Relaxed structures from a DFT study of a free-standing (101) film of 6 cation layers cut from tetragonal (P42/nmc) Hf0.5Zr0.5O2; indexed on a 3.6 × 3.6 × 5.2 Å cell, Hf and Zr in alternate planes, bare, doped with 2 Y for Hf and 1 O vacancy per 45 Å² cell

They can include metastable forms, forms that only their symmetry keeps from distorting, and reference structures, such as a clean host or a free molecule. Many lattices were held, and may come from another functional. Learned potentials proposed many of the starting structures, and made any amorphous part.

A film (10 Hf, 47 O, 2 Y and 12 Zr atoms), relaxed in r2SCAN+rVV10:
71
Lattice="7.1594 0 0 3.5797 6.2971 0 0 0 30.5" pbc="T T F"
O 3.572 0.282 7.01
O 7.123 0.281 7.01
O 5.354 3.78 7.196
O 8.933 3.768 7.203
Hf 3.566 4.693 7.836
Hf 7.14 4.694 7.836
Zr 5.359 1.439 7.916
Zr 1.78 1.473 7.925
O 3.57 2.366 8.502
O 7.142 2.365 8.502
O 5.35 5.879 8.737
O 8.929 5.868 8.751
O 3.567 4.486 9.901
O 7.136 4.485 9.901
O 1.776 1.719 10.146
O 5.355 1.708 10.156
Hf 3.569 2.602 10.743
Hf 7.142 2.602 10.743
Zr 5.353 5.71 10.789
Zr 8.933 5.721 10.81
O 3.556 0.304 11.389
O 7.152 0.304 11.39
O 5.352 3.818 11.632
O 8.932 3.815 11.627
O 3.57 2.408 12.825
O 7.137 2.408 12.824
O 5.354 5.939 13.134
O 8.933 5.972 13.119
Hf 3.554 0.536 13.698
Hf 7.153 0.537 13.698
Zr 5.354 3.692 13.728
Zr 8.934 3.653 13.708
O 3.541 4.533 14.324
O 7.166 4.532 14.326
O 1.772 1.779 14.559
O 5.355 1.771 14.559
O 3.496 0.347 15.769
O 7.211 0.346 15.771
O 5.353 3.995 16.023
O 8.934 3.854 16.073
Zr 5.354 1.58 16.586
Zr 1.774 1.622 16.665
Hf 3.539 4.758 16.66
Hf 7.168 4.758 16.66
O 3.628 2.522 17.191
O 7.079 2.523 17.189
O 8.933 5.982 17.379
O 5.356 6.019 17.619
O 3.385 4.587 18.817
O 7.324 4.586 18.818
O 5.354 1.687 18.893
O 1.774 2.159 18.868
Hf 3.625 2.624 19.52
Hf 7.083 2.624 19.521
Zr 8.933 5.949 19.537
Zr 5.353 5.71 19.671
O 3.502 0.54 20.096
O 7.205 0.54 20.098
O 5.353 3.743 20.327
O 3.203 2.812 21.458
O 7.502 2.814 21.46
O 8.933 5.546 21.555
O 5.355 5.829 21.748
Y 3.534 0.624 22.507
Y 7.174 0.623 22.508
Zr 5.357 3.826 22.548
Zr 8.935 3.661 22.776
O 5.354 1.833 23.032
O 3.629 4.592 23.394
O 7.081 4.592 23.396
O 1.774 1.759 23.49

A film (10 Hf, 47 O, 2 Y and 12 Zr atoms), relaxed in r2SCAN+rVV10:
71
Lattice="7.1594 0 0 3.5797 6.2971 0 0 0 30.8" pbc="T T F"
O 7.647 6.035 7.003
O 7.159 0.308 7.083
O 5.147 3.555 7.22
O 8.939 3.534 7.62
Zr 5.22 1.146 7.861
Hf 6.909 4.419 7.967
Hf 3.556 4.674 8.012
Zr 1.457 1.479 8.186
O 6.849 2.363 8.75
O 5.357 5.748 8.684
O 3.502 1.688 8.804
O 9.393 5.943 9.141
O 3.993 4.038 9.911
O 7.164 4.584 9.979
O 1.472 1.495 10.289
O 5.32 1.626 10.919
Hf 3.338 2.366 10.915
Zr 5.235 5.578 10.856
Hf 7.03 2.706 11.015
Zr 8.712 5.785 11.109
O 8.925 3.747 11.608
O 3.275 0.333 11.665
O 3.53 5.954 11.808
O 5.825 4.022 12.082
O 7.586 2.04 12.889
O 3.585 2.586 12.953
O 8.655 5.812 13.284
Zr 8.836 3.594 13.802
Hf 6.923 0.387 13.917
O 5.343 5.947 13.892
Hf 3.483 0.716 14.002
Zr 5.142 3.8 14.078
O 5.36 1.776 14.598
O 3.299 4.638 14.634
O 7.124 3.978 14.765
O 2.258 2.042 15.056
O 4.032 0.068 15.877
O 7.167 0.6 15.938
O 5.09 3.828 16.258
Zr 5.27 1.609 16.813
O 8.929 3.975 16.841
Hf 6.938 4.698 16.864
Zr 1.593 1.842 17.043
Hf 3.488 5.024 16.98
O 5.386 6.092 17.525
O 6.902 2.664 17.609
O 3.555 2.006 17.755
O 5.881 0.06 18.061
O 4 4.403 18.869
O 7.194 4.92 18.901
O 1.536 1.867 19.238
Zr 5.299 5.962 19.677
O 5.37 1.98 19.801
Hf 3.401 2.694 19.926
Hf 7.076 3.082 19.92
Zr 8.828 6.119 20.088
O 8.986 4.04 20.525
O 3.349 0.606 20.607
O 0.132 0.208 20.785
O 5.731 4.448 20.97
O 7.179 2.653 21.904
O 3.667 2.802 21.975
O 8.886 6.051 22.169
Y 8.958 3.862 22.801
Zr 7.081 0.763 22.882
Zr 5.447 3.776 22.907
Y 3.623 0.771 23.076
O 3.914 5.068 23.457
O 1.652 1.565 23.599
O 6.976 4.847 23.628
O 5.519 1.852 23.797

A film (10 Hf, 47 O, 2 Y and 12 Zr atoms), relaxed in r2SCAN+rVV10:
71
Lattice="7.1594 0 0 3.5797 6.2971 0 0 0 30.5" pbc="T T F"
O 3.552 0.252 7.028
O 7.135 0.255 7.008
O 5.355 3.741 7.207
O 8.919 3.747 7.203
Hf 3.556 4.667 7.848
Hf 7.138 4.661 7.838
Zr 1.77 1.42 7.924
Zr 5.349 1.431 7.93
O 7.142 2.325 8.529
O 3.554 2.352 8.488
O 5.327 5.842 8.75
O 8.941 5.842 8.749
O 3.561 4.452 9.923
O 7.13 4.462 9.896
O 5.332 1.687 10.149
O 1.785 1.675 10.158
Hf 3.556 2.571 10.745
Hf 7.142 2.568 10.749
Zr 5.35 5.685 10.809
Zr 8.926 5.68 10.804
O 3.565 0.253 11.427
O 7.131 0.301 11.357
O 5.374 3.775 11.637
O 8.896 3.785 11.631
O 3.535 2.385 12.808
O 7.156 2.374 12.86
O 5.319 5.93 13.115
O 8.958 5.905 13.138
Hf 3.564 0.499 13.712
Hf 7.136 0.508 13.691
Zr 5.35 3.629 13.715
Zr 8.927 3.634 13.733
O 7.121 4.544 14.269
O 3.576 4.457 14.393
O 1.833 1.725 14.589
O 5.282 1.747 14.558
O 7.105 0.354 15.714
O 3.603 0.303 15.821
O 8.871 3.88 16.026
O 5.409 3.823 16.087
Zr 1.769 1.566 16.64
Zr 5.35 1.592 16.65
Hf 3.564 4.73 16.638
Hf 7.134 4.736 16.663
O 3.53 2.521 17.19
O 7.169 2.403 17.355
O 5.24 5.968 17.444
O 9.076 5.954 17.477
O 7.213 4.708 18.732
O 3.495 4.529 18.821
O 5.192 1.649 18.971
O 1.928 1.708 19.217
Zr 8.932 5.781 19.509
Y 7.132 2.638 19.707
Zr 3.604 2.68 19.735
Y 5.378 5.814 19.66
O 5.346 3.773 20.539
O 6.91 0.35 20.644
O 3.832 0.249 20.722
O 8.922 4.003 20.757
O 3.641 2.553 21.94
O 7.019 2.569 22.095
O 5.333 5.808 22.052
Zr 5.338 3.839 22.499
Hf 3.503 0.541 22.685
Hf 7.193 0.566 22.668
Zr 8.909 3.574 22.721
O 3.375 4.777 23.281
O 7.304 4.802 23.298
O 5.342 0.902 23.396
O 1.782 1.578 23.492

A film (10 Hf, 47 O, 2 Y and 12 Zr atoms), relaxed in r2SCAN+rVV10:
71
Lattice="7.1594 0 0 3.5797 6.2971 0 0 0 30.6" pbc="T T F"
O 3.625 0.344 7.017
O 7.171 0.345 7.016
O 5.397 3.827 7.209
O 8.975 3.84 7.193
Hf 3.605 4.753 7.842
Hf 7.188 4.752 7.841
Zr 1.814 1.516 7.92
Zr 5.393 1.51 7.928
O 3.592 2.433 8.506
O 7.198 2.432 8.508
O 5.395 5.936 8.732
O 8.978 5.919 8.756
O 3.629 4.549 9.913
O 7.165 4.55 9.911
O 5.395 1.777 10.13
O 1.817 1.746 10.16
Hf 3.602 2.654 10.741
Hf 7.189 2.654 10.742
Zr 5.396 5.774 10.8
Zr 8.976 5.757 10.81
O 3.626 0.375 11.397
O 7.167 0.377 11.394
O 5.398 3.842 11.623
O 8.975 3.86 11.614
O 3.589 2.482 12.834
O 7.204 2.481 12.836
O 5.396 5.984 13.049
O 8.978 5.953 13.149
Hf 3.598 0.579 13.69
Hf 7.196 0.579 13.691
Zr 5.398 3.706 13.673
Zr 8.978 3.709 13.748
O 3.663 4.627 14.346
O 7.132 4.627 14.345
O 1.818 1.713 14.473
O 5.394 1.796 14.513
O 3.631 0.579 15.816
O 7.162 0.582 15.815
O 8.978 3.697 15.962
O 5.399 3.611 16.328
Zr 1.818 1.642 16.559
Zr 5.392 1.583 16.604
Y 3.588 4.775 16.762
Y 7.21 4.773 16.764
O 8.978 5.993 17.512
O 5.398 6.111 17.731
O 3.361 2.376 17.771
O 7.442 2.38 17.775
O 5.4 1.667 19.149
O 3.482 4.71 19.13
O 7.316 4.711 19.133
Zr 8.98 5.953 19.568
Zr 5.399 5.727 19.728
Hf 3.702 2.71 19.791
Hf 7.097 2.71 19.791
O 3.368 0.675 20.354
O 7.428 0.673 20.355
O 5.399 3.785 20.451
O 1.82 3.151 20.559
O 8.978 5.784 21.609
O 3.889 2.528 21.983
O 6.911 2.528 21.983
O 5.4 5.742 21.988
Hf 3.712 0.501 22.558
Hf 7.083 0.499 22.558
Zr 8.978 3.52 22.627
Zr 5.4 3.851 22.649
O 1.821 1.585 23.296
O 3.489 4.682 23.327
O 7.31 4.681 23.328
O 5.399 1.036 23.584

A film (10 Hf, 47 O, 2 Y and 12 Zr atoms), relaxed in r2SCAN+rVV10:
71
Lattice="7.1594 0 0 3.5797 6.2971 0 0 0 30.8" pbc="T T F"
O 3.918 0.255 7.016
O 5.129 4.386 7.188
O 8.811 3.631 7.304
O 7.109 0.408 7.667
Hf 6.92 4.871 7.952
Hf 3.36 4.586 8.056
Zr 5.232 1.169 8.258
Zr 1.467 1.785 8.265
O 3.593 2.49 8.66
O 6.73 2.784 8.751
O 8.726 5.542 9.035
O 5.885 6.165 9.205
O 3.703 4.665 10.084
O 1.571 2.335 10.16
O 5.278 1.378 10.378
Hf 3.544 2.547 10.839
Hf 6.893 2.522 11.09
O 7.282 4.59 11.067
Zr 9.176 5.498 11.179
Zr 5.448 5.607 11.236
O 7.323 0.518 11.573
O 3.172 0.854 11.847
O 5.13 3.486 11.887
O 2.452 3.682 12.159
O 7.192 2.584 13.142
O 9.112 5.914 13.228
O 5.195 5.692 13.376
Hf 7.205 0.669 13.988
Y 3.587 0.495 14.062
Zr 5.509 3.709 14.21
Zr 8.917 3.698 14.155
O 1.85 1.741 14.704
O 5.342 1.731 14.744
O 3.607 4.143 14.716
O 7.23 4.692 14.652
O 7.195 0.405 15.959
O 3.568 0.39 16.272
O 5.613 3.745 16.352
O 8.777 3.708 16.403
Y 3.606 4.693 17.046
Zr 1.829 1.565 17.098
Zr 5.392 1.55 17.051
Hf 7.201 4.831 17.105
O 3.635 2.477 17.646
O 7.162 2.21 17.82
O 5.381 5.927 17.925
O 8.981 5.945 17.89
O 7.203 4.516 19.104
O 3.577 4.551 19.307
O 5.336 1.716 19.418
O 1.879 1.768 19.357
Hf 3.613 2.639 19.995
Hf 7.183 2.603 20.001
Zr 5.383 5.721 20.049
Zr 8.991 5.737 20.051
O 7.209 0.434 20.614
O 3.589 0.302 20.69
O 5.48 3.815 20.866
O 8.862 3.813 20.898
O 3.605 2.475 22.023
O 7.149 2.438 22.103
O 9.018 5.983 22.239
O 5.357 5.943 22.269
Hf 3.614 0.555 22.836
Hf 7.205 0.564 22.848
Zr 5.384 3.609 22.965
Zr 8.967 3.623 22.97
O 3.59 4.574 23.611
O 7.19 4.639 23.572
O 1.837 1.698 23.757
O 5.315 1.704 23.784

A film (10 Hf, 47 O, 2 Y and 12 Zr atoms), relaxed in r2SCAN+rVV10:
71
Lattice="7.1594 0 0 3.5797 6.2971 0 0 0 30.9" pbc="T T F"
O 5.397 4.162 7.024
O 3.496 0.562 7.348
O 7.255 0.626 7.266
O 8.898 3.646 7.334
Zr 1.771 1.669 7.929
Hf 7.071 4.76 8.037
Zr 5.37 1.417 8.117
Hf 3.707 4.745 8.057
O 3.862 2.781 8.734
O 9.032 5.791 8.679
O 6.881 2.734 8.763
O 5.312 5.725 8.953
O 1.836 1.802 9.947
O 7.289 4.775 10.171
O 5.279 1.434 10.29
O 3.444 4.675 10.287
Hf 7.166 2.624 10.829
Hf 3.554 2.635 10.894
Zr 5.357 5.717 11
Zr 8.964 5.727 10.951
O 7.311 0.627 11.54
O 5.43 3.675 11.513
O 3.364 0.585 11.709
O 8.857 3.518 11.706
O 7.063 2.548 13.073
O 9.161 5.673 13.085
O 3.602 2.884 13.21
O 5.052 5.578 13.291
Hf 7.113 0.591 13.813
Zr 8.821 3.526 13.81
Y 3.538 0.511 13.931
Zr 5.441 3.608 13.864
O 7.237 4.616 14.484
O 1.645 1.589 14.669
O 5.399 1.621 14.691
O 10.449 6.176 15.713
O 5.122 4.014 15.874
O 9.261 3.711 16.033
O 3.538 0.466 16.165
Zr 5.45 1.321 16.778
Y 7.181 4.609 16.765
Zr 1.983 1.668 16.9
O 7.176 2.312 16.948
Hf 3.618 4.686 17.061
O 3.843 2.525 17.601
O 9.014 5.795 17.823
O 5.108 6.068 17.826
O 6.793 4.241 18.905
O 1.8 2.244 19.041
O 5.649 1.694 19.233
O 3.564 4.527 19.234
Hf 3.789 2.494 19.751
Zr 5.5 5.544 19.831
O 3.616 0.382 19.916
Zr 9.144 5.908 19.929
Hf 7.28 2.676 20.062
O 0.286 0.479 20.56
O 5.308 3.667 20.898
O 8.539 4.199 20.976
O 3.121 2.301 21.71
O 5.422 0.278 22.079
O 5.675 5.915 22.082
O 7.146 2.496 22.199
Hf 0.319 0.477 22.638
Zr 8.956 3.592 22.887
Zr 5.565 3.827 22.929
Hf 3.681 0.802 22.974
O 3.574 4.782 23.266
O 7.349 4.735 23.651
O 1.767 1.604 23.769
O 4.794 2.228 23.876
